Relaxed structures: Y3ScO6

A uniaxial stress strained Y3ScO6 along [11-20]. Positive strain is tensile. The atoms and the rest of the lattice relaxed, so that the only stress is the imposed one.

Y3ScO6 (R-3), -2% uniaxial strain along [11-20], relaxed in r2SCAN:
{"group": "P-1", "cell": {"a": 6.508, "b": 6.526, "c": 6.599, "alpha": 91.74, "beta": 91.86, "gamma": 90.48}, "sites": [["O", "2i", 0.0401, 0.9087, 0.6957], ["O", "2i", 0.0905, 0.3058, 0.9629], ["O", "2i", 0.1933, 0.5874, 0.4304], ["O", "2i", 0.3073, 0.965, 0.0957], ["O", "2i", 0.4141, 0.5707, 0.8058], ["O", "2i", 0.4276, 0.196, 0.5857], ["Sc", "1a", 0, 0, 0], ["Sc", "1h", 0.5, 0.5, 0.5], ["Y", "2i", 0.0591, 0.5672, 0.7514], ["Y", "2i", 0.2481, 0.9406, 0.4331], ["Y", "2i", 0.432, 0.2484, 0.9406]]}

Y3ScO6 (R-3), -2% uniaxial strain along [11-20], relaxed in PBEsol:
{"group": "P-1", "cell": {"a": 6.471, "b": 6.488, "c": 6.561, "alpha": 91.73, "beta": 91.84, "gamma": 90.47}, "sites": [["O", "2i", 0.04, 0.9087, 0.6954], ["O", "2i", 0.0905, 0.3061, 0.963], ["O", "2i", 0.193, 0.588, 0.4307], ["O", "2i", 0.3077, 0.9654, 0.0958], ["O", "2i", 0.4135, 0.5704, 0.8061], ["O", "2i", 0.4279, 0.1957, 0.5864], ["Sc", "1a", 0, 0, 0], ["Sc", "1h", 0.5, 0.5, 0.5], ["Y", "2i", 0.0591, 0.5673, 0.7513], ["Y", "2i", 0.2482, 0.9406, 0.4331], ["Y", "2i", 0.432, 0.2485, 0.9406]]}

Y3ScO6 (R-3), -1% uniaxial strain along [11-20], relaxed in r2SCAN:
{"group": "P-1", "cell": {"a": 6.535, "b": 6.544, "c": 6.581, "alpha": 91.88, "beta": 91.95, "gamma": 91.26}, "sites": [["O", "2i", 0.0388, 0.9081, 0.6949], ["O", "2i", 0.0916, 0.3059, 0.9627], ["O", "2i", 0.1937, 0.5862, 0.4305], ["O", "2i", 0.3066, 0.9636, 0.0941], ["O", "2i", 0.4145, 0.57, 0.8058], ["O", "2i", 0.4292, 0.195, 0.5854], ["Sc", "1a", 0, 0, 0], ["Sc", "1h", 0.5, 0.5, 0.5], ["Y", "2i", 0.0601, 0.5678, 0.7522], ["Y", "2i", 0.2475, 0.9397, 0.4324], ["Y", "2i", 0.4318, 0.2477, 0.9397]]}

Y3ScO6 (R-3), -1% uniaxial strain along [11-20], relaxed in PBEsol:
{"group": "P-1", "cell": {"a": 6.497, "b": 6.506, "c": 6.542, "alpha": 91.87, "beta": 91.94, "gamma": 91.25}, "sites": [["O", "2i", 0.0387, 0.908, 0.6946], ["O", "2i", 0.0916, 0.3062, 0.9629], ["O", "2i", 0.1935, 0.5868, 0.4309], ["O", "2i", 0.307, 0.9639, 0.0942], ["O", "2i", 0.4139, 0.5697, 0.8061], ["O", "2i", 0.4296, 0.1948, 0.5861], ["Sc", "1a", 0, 0, 0], ["Sc", "1h", 0.5, 0.5, 0.5], ["Y", "2i", 0.0601, 0.5678, 0.7521], ["Y", "2i", 0.2476, 0.9397, 0.4323], ["Y", "2i", 0.4318, 0.2477, 0.9397]]}

Y3ScO6 (R-3), +1% uniaxial strain along [11-20], relaxed in r2SCAN:
{"group": "P-1", "cell": {"a": 6.544, "b": 6.582, "c": 6.59, "alpha": 92.8, "beta": 92.12, "gamma": 92.2}, "sites": [["O", "2i", 0.0381, 0.6941, 0.9066], ["O", "2i", 0.0911, 0.9612, 0.3052], ["O", "2i", 0.1941, 0.4315, 0.5847], ["O", "2i", 0.3067, 0.0932, 0.9635], ["O", "2i", 0.4152, 0.8067, 0.5678], ["O", "2i", 0.4309, 0.5841, 0.1944], ["Sc", "1a", 0, 0, 0], ["Sc", "1h", 0.5, 0.5, 0.5], ["Y", "2i", 0.0621, 0.7537, 0.5687], ["Y", "2i", 0.2462, 0.4309, 0.9377], ["Y", "2i", 0.4308, 0.9379, 0.2464]]}

Y3ScO6 (R-3), +1% uniaxial strain along [11-20], relaxed in PBEsol:
{"group": "P-1", "cell": {"a": 6.506, "b": 6.543, "c": 6.551, "alpha": 92.79, "beta": 92.12, "gamma": 92.2}, "sites": [["O", "2i", 0.0378, 0.6937, 0.9065], ["O", "2i", 0.0911, 0.9614, 0.3056], ["O", "2i", 0.1938, 0.4319, 0.5853], ["O", "2i", 0.3071, 0.0933, 0.9638], ["O", "2i", 0.4147, 0.807, 0.5674], ["O", "2i", 0.4313, 0.5847, 0.1942], ["Sc", "1a", 0, 0, 0], ["Sc", "1h", 0.5, 0.5, 0.5], ["Y", "2i", 0.0621, 0.7536, 0.5687], ["Y", "2i", 0.2462, 0.4309, 0.9376], ["Y", "2i", 0.4308, 0.9378, 0.2464]]}

Y3ScO6 (R-3), +2% uniaxial strain along [11-20], relaxed in r2SCAN:
{"group": "P-1", "cell": {"a": 6.525, "b": 6.602, "c": 6.618, "alpha": 93.55, "beta": 92.2, "gamma": 92.38}, "sites": [["O", "2i", 0.0386, 0.6941, 0.9059], ["O", "2i", 0.0896, 0.9602, 0.3046], ["O", "2i", 0.194, 0.4322, 0.5843], ["O", "2i", 0.3075, 0.0939, 0.9646], ["O", "2i", 0.4156, 0.8075, 0.5665], ["O", "2i", 0.431, 0.5832, 0.1946], ["Sc", "1a", 0, 0, 0], ["Sc", "1h", 0.5, 0.5, 0.5], ["Y", "2i", 0.0629, 0.7543, 0.5691], ["Y", "2i", 0.2454, 0.4302, 0.9365], ["Y", "2i", 0.43, 0.937, 0.2457]]}

Y3ScO6 (R-3), +2% uniaxial strain along [11-20], relaxed in PBEsol:
{"group": "P-1", "cell": {"a": 6.487, "b": 6.563, "c": 6.579, "alpha": 93.55, "beta": 92.2, "gamma": 92.38}, "sites": [["O", "2i", 0.0383, 0.6937, 0.9058], ["O", "2i", 0.0896, 0.9603, 0.3049], ["O", "2i", 0.1938, 0.4327, 0.5849], ["O", "2i", 0.3079, 0.094, 0.9649], ["O", "2i", 0.4151, 0.8077, 0.566], ["O", "2i", 0.4314, 0.5838, 0.1944], ["Sc", "1a", 0, 0, 0], ["Sc", "1h", 0.5, 0.5, 0.5], ["Y", "2i", 0.0629, 0.7543, 0.5691], ["Y", "2i", 0.2454, 0.4302, 0.9365], ["Y", "2i", 0.43, 0.9369, 0.2458]]}

Y3ScO6 (R-3), +2% uniaxial strain along [11-20], relaxed in r2SCAN+D3(BJ):
{"group": "P-1", "cell": {"a": 6.508, "b": 6.584, "c": 6.6, "alpha": 93.59, "beta": 92.25, "gamma": 92.43}, "sites": [["O", "2i", 0.0387, 0.694, 0.906], ["O", "2i", 0.0894, 0.9599, 0.3046], ["O", "2i", 0.1941, 0.4319, 0.5843], ["O", "2i", 0.3076, 0.0938, 0.9646], ["O", "2i", 0.4158, 0.8074, 0.5668], ["O", "2i", 0.4306, 0.583, 0.1947], ["Sc", "1a", 0, 0, 0], ["Sc", "1h", 0.5, 0.5, 0.5], ["Y", "2i", 0.0632, 0.7545, 0.5693], ["Y", "2i", 0.2452, 0.43, 0.9362], ["Y", "2i", 0.4298, 0.9367, 0.2456]]}

Y3ScO6 (R-3), +2% uniaxial strain along [11-20], other dimensions held, relaxed in r2SCAN:
{"group": "P-1", "cell": {"a": 6.562, "b": 6.631, "c": 6.631, "alpha": 93.17, "beta": 92.01, "gamma": 92.01}, "sites": [["O", "2i", 0.0381, 0.9059, 0.6941], ["O", "2i", 0.0906, 0.3048, 0.9612], ["O", "2i", 0.1941, 0.5844, 0.4324], ["O", "2i", 0.3069, 0.9644, 0.0938], ["O", "2i", 0.4152, 0.5667, 0.8073], ["O", "2i", 0.4316, 0.1943, 0.5841], ["Sc", "1a", 0, 0, 0], ["Sc", "1h", 0.5, 0.5, 0.5], ["Y", "2i", 0.062, 0.5683, 0.7536], ["Y", "2i", 0.2461, 0.9379, 0.4309], ["Y", "2i", 0.4309, 0.2464, 0.9382]]}

Y3ScO6 (R-3), +2% uniaxial strain along [11-20], other dimensions held, relaxed in PBEsol:
{"group": "P-1", "cell": {"a": 6.524, "b": 6.592, "c": 6.592, "alpha": 93.16, "beta": 92.01, "gamma": 92.01}, "sites": [["O", "2i", 0.0378, 0.9058, 0.6938], ["O", "2i", 0.0906, 0.3051, 0.9613], ["O", "2i", 0.1938, 0.585, 0.4329], ["O", "2i", 0.3073, 0.9647, 0.0939], ["O", "2i", 0.4146, 0.5662, 0.8075], ["O", "2i", 0.432, 0.1941, 0.5847], ["Sc", "1a", 0, 0, 0], ["Sc", "1h", 0.5, 0.5, 0.5], ["Y", "2i", 0.062, 0.5683, 0.7535], ["Y", "2i", 0.2461, 0.9379, 0.4309], ["Y", "2i", 0.4309, 0.2465, 0.9381]]}
